Relaxed structures: BiSbSi2O7

In BiSbSi2O7, every Sb atom was replaced by In or Lu. Each began in the structure of BiSbSi2O7, and the atoms and the lattice relaxed within its symmetry.

BiSbSi2O7 (C2), unstable to distortion according to a learned potential, relaxed in r2SCAN (VASP):
{"group": "C2", "cell": {"a": 7.002, "b": 9.259, "c": 4.654, "beta": 99.51}, "sites": [["Bi", "2a", 0, 0.6987, 0], ["O", "2b", 0, 0.994, 0.5], ["O", "4c", 0.1283, 0.485, 0.2524], ["O", "4c", 0.2286, 0.6509, 0.707], ["O", "4c", 0.2485, 0.3607, 0.7726], ["Sb", "2a", 0, 0.3162, 0], ["Si", "4c", 0.2225, 0.999, 0.4332]]}

BiSbSi2O7 (C2), unstable to distortion according to a learned potential, relaxed in vdW-DF-cx (SIESTA):
{"group": "C2", "cell": {"a": 7.119, "b": 9.041, "c": 4.702, "beta": 98.94}, "sites": [["Bi", "2a", 0, 0.7027, 0], ["O", "2b", 0, 0.9905, 0.5], ["O", "4c", 0.1264, 0.4882, 0.2525], ["O", "4c", 0.2358, 0.6599, 0.7083], ["O", "4c", 0.2454, 0.3551, 0.768], ["Sb", "2a", 0, 0.3013, 0], ["Si", "4c", 0.2245, 0.9995, 0.4362]]}

InBiSi2O7 (C2), relaxed in PBEsol (GPAW):
{"group": "C2", "cell": {"a": 6.902, "b": 8.823, "c": 4.702, "beta": 100.14}, "sites": [["Bi", "2a", 0, 0.7056, 0], ["In", "2a", 0, 0.3121, 0], ["O", "2b", 0, 0.9616, 0.5], ["O", "4c", 0.1235, 0.5083, 0.272], ["O", "4c", 0.2152, 0.1547, 0.2255], ["O", "4c", 0.228, 0.3484, 0.7586], ["Si", "4c", 0.22, 0.9988, 0.4206]]}

InBiSi2O7 (C2), relaxed in HSE06 (VASP):
{"group": "C2", "cell": {"a": 6.881, "b": 8.863, "c": 4.686, "beta": 100.35}, "sites": [["Bi", "2a", 0, 0.7013, 0], ["In", "2a", 0, 0.312, 0], ["O", "2b", 0, 0.9647, 0.5], ["O", "4c", 0.1261, 0.5078, 0.2756], ["O", "4c", 0.2135, 0.1526, 0.2265], ["O", "4c", 0.2305, 0.3521, 0.7621], ["Si", "4c", 0.2177, 0.9985, 0.419]]}

LuBiSi2O7 (C2), relaxed in PBEsol (GPAW):
{"group": "C2", "cell": {"a": 6.957, "b": 8.985, "c": 4.729, "beta": 100.78}, "sites": [["Bi", "2a", 0, 0.7001, 0], ["Lu", "2a", 0, 0.3089, 0], ["O", "2b", 0, 0.9742, 0.5], ["O", "4c", 0.1226, 0.5049, 0.2742], ["O", "4c", 0.22, 0.1523, 0.2264], ["O", "4c", 0.2352, 0.3518, 0.7616], ["Si", "4c", 0.2193, 0.9994, 0.4195]]}

LuBiSi2O7 (C2), relaxed in HSE06 (VASP):
{"group": "C2", "cell": {"a": 6.947, "b": 9.052, "c": 4.715, "beta": 100.91}, "sites": [["Bi", "2a", 0, 0.696, 0], ["Lu", "2a", 0, 0.3093, 0], ["O", "2b", 0, 0.9782, 0.5], ["O", "4c", 0.1259, 0.5053, 0.2772], ["O", "4c", 0.2199, 0.1493, 0.2268], ["O", "4c", 0.2383, 0.3544, 0.7614], ["Si", "4c", 0.2169, 0.9992, 0.4182]]}

LuBiSi2O7 (C2), relaxed in vdW-DF-cx (SIESTA):
{"group": "C2", "cell": {"a": 7.014, "b": 8.955, "c": 4.713, "beta": 100.22}, "sites": [["Bi", "2a", 0, 0.7075, 0], ["Lu", "2a", 0, 0.3082, 0], ["O", "2b", 0, 0.9668, 0.5], ["O", "4c", 0.1238, 0.5051, 0.2705], ["O", "4c", 0.2181, 0.1538, 0.2302], ["O", "4c", 0.2306, 0.3504, 0.7552], ["Si", "4c", 0.2201, 0.9995, 0.4235]]}
